Relaxed point defects in Zn2Ge2As3P (C2)

Each is one defect in a periodic cell, named by the atoms that it adds and removes. Nearby atoms may have rearranged, and its site needn't be the most stable one. Unless it was free, the lattice is the bulk crystal's, which may come from another functional.

Si in place of one P atom (As18Ge12P5SiZn12, charge +1), relaxed in r2SCAN:
48
Lattice="-3.6817 8.4379 -5.0123 3.6817 8.4379 5.0123 5.0294 0 -10.0183" pbc="T T T"
As 2.64 6.882 -11.31
Zn 0.804 8.074 -10.382
As 4.976 9.81 -10.044
As 5.033 3.857 -9.899
Zn 3.198 5.548 -9.29
Zn 3.144 11.266 -9.274
Si 5.286 1.58 -8.935
As 1.259 9.802 -8.774
Ge 5.552 8.345 -8.178
Ge 5.558 13.914 -8.145
P 3.756 7.006 -7.514
P 3.727 12.632 -7.456
Ge 4.506 2.94 -7.284
Ge 1.914 8.317 -6.925
Ge 1.91 14.012 -6.922
Ge 2.003 3.007 -6.8
As 0.084 6.864 -6.306
As 6.174 9.755 -6.324
As 0.017 12.599 -6.279
As 6.067 4.305 -6.04
Zn -1.762 8.299 -5.815
Zn 4.334 11.189 -5.684
Zn 4.314 5.896 -5.503
As 2.499 9.734 -5.012
As 2.415 15.377 -4.978
As 2.452 4.359 -4.83
Zn 7.141 8.476 -4.497
Zn 0.684 11.229 -4.399
Zn 0.57 5.723 -4.183
As -1.12 9.656 -3.881
As 4.939 12.597 -3.791
As 5.155 7.212 -3.662
Ge 3.026 2.742 -3.111
Ge 3.03 13.913 -3.134
Ge 3.144 8.433 -3.043
P 1.193 12.555 -2.553
P 1.211 1.383 -2.488
P 1.302 7.048 -2.411
Ge -0.668 13.862 -1.969
Ge -0.67 2.714 -1.947
Ge -0.562 8.365 -1.927
As 3.809 9.902 -1.21
Zn 1.822 11.254 -0.71
Zn 1.807 5.556 -0.64
As 0.049 15.232 -0.114
Zn 4.282 8.469 0.699
As 2.422 6.952 1.234
As 2.434 12.604 1.222

Si in place of one P atom (As36Ge24P11SiZn24, charge -1), relaxed in r2SCAN:
96
Lattice="-1.167 8.4379 -10.0214 12.3929 -5.6252 0.0063 -7.3635 -5.6252 -10.0246" pbc="T T T"
Si 2.608 -1.501 -17.534
P -3.595 1.397 -17.54
Ge 0.786 -0.113 -16.942
Ge -5.435 2.739 -16.945
As -1.143 -1.45 -16.271
As -7.302 1.332 -16.258
Zn 3.209 -2.831 -15.708
Zn -3.016 -0.008 -15.731
As 1.365 -4.292 -15.014
As -4.852 -1.479 -15.02
As 1.325 1.343 -15.041
As -4.852 4.164 -15.04
Zn -0.489 -2.812 -14.353
Zn -6.687 -0.018 -14.319
Zn 5.685 0.008 -14.347
Zn -0.492 2.807 -14.341
As 3.819 -7.093 -13.775
As -2.363 -4.281 -13.786
As 3.827 -1.476 -13.777
As -2.376 1.35 -13.8
Ge 1.931 -0.078 -13.152
Ge 1.913 -5.727 -13.123
Ge -4.261 -2.907 -13.127
Ge -4.267 2.736 -13.143
P 6.286 -4.224 -12.523
P 0.094 -1.423 -12.531
P 6.288 1.391 -12.53
P 0.093 4.192 -12.534
Ge 4.446 -8.518 -11.9
Ge -1.748 -5.718 -11.918
Ge 4.442 -2.894 -11.906
Ge -1.745 -0.081 -11.928
Ge 4.451 2.73 -11.916
Ge -1.732 5.54 -11.92
As 2.552 -4.288 -11.258
As -3.642 -1.457 -11.265
As 2.559 1.34 -11.266
As -3.641 4.167 -11.271
Zn 0.694 -8.444 -10.688
Zn -5.52 -5.623 -10.698
Zn 6.872 -5.623 -10.721
Zn 0.687 -2.819 -10.721
Zn 6.86 -0.016 -10.72
Zn 0.691 2.807 -10.716
As 5.053 -7.087 -10.018
As -1.164 -4.275 -10.033
As 5.024 -1.48 -10.009
As -1.166 1.349 -10.026
As 5.034 4.151 -10.012
As -1.18 6.969 -10.029
Zn 3.187 -5.651 -9.323
Zn -3.003 -2.815 -9.333
Zn 3.187 -0.001 -9.323
Zn -3.016 2.817 -9.331
Zn 9.366 2.79 -9.332
Zn 3.189 5.624 -9.326
As 1.295 -7.086 -8.754
As -4.875 -4.255 -8.784
As 7.502 -4.275 -8.781
As 1.309 -1.467 -8.78
As 7.485 1.328 -8.786
As 1.307 4.164 -8.778
Ge 5.59 -8.541 -8.114
Ge -0.585 -5.701 -8.137
Ge 5.611 -2.898 -8.108
Ge -0.584 -0.08 -8.125
Ge 5.613 2.728 -8.107
Ge -0.584 5.555 -8.119
P 3.772 -4.248 -7.511
P -2.422 -1.419 -7.519
P 9.971 -1.42 -7.512
P 3.768 1.387 -7.508
Ge 8.132 -5.698 -6.907
Ge 1.937 -2.901 -6.909
Ge 8.134 -0.073 -6.903
Ge 1.934 2.734 -6.905
As 6.252 -7.083 -6.275
As 0.037 -4.276 -6.256
As 0.038 1.354 -6.255
As 6.243 -1.464 -6.242
Zn 4.358 -5.657 -5.703
Zn -1.833 -2.812 -5.705
Zn 10.562 -2.805 -5.694
Zn 4.366 -0.006 -5.696
As 8.718 -4.272 -5.019
As 2.515 -1.471 -5.009
Zn 6.868 -2.82 -4.309
Zn 0.67 0.001 -4.317
As 4.994 -4.287 -3.773
As -1.204 -1.464 -3.769
Ge 9.294 -5.696 -3.119
Ge 3.103 -2.904 -3.113
P 7.447 -1.447 -2.482
P 1.254 1.385 -2.498
As 9.915 -4.292 -1.242
As 3.711 -1.465 -1.24
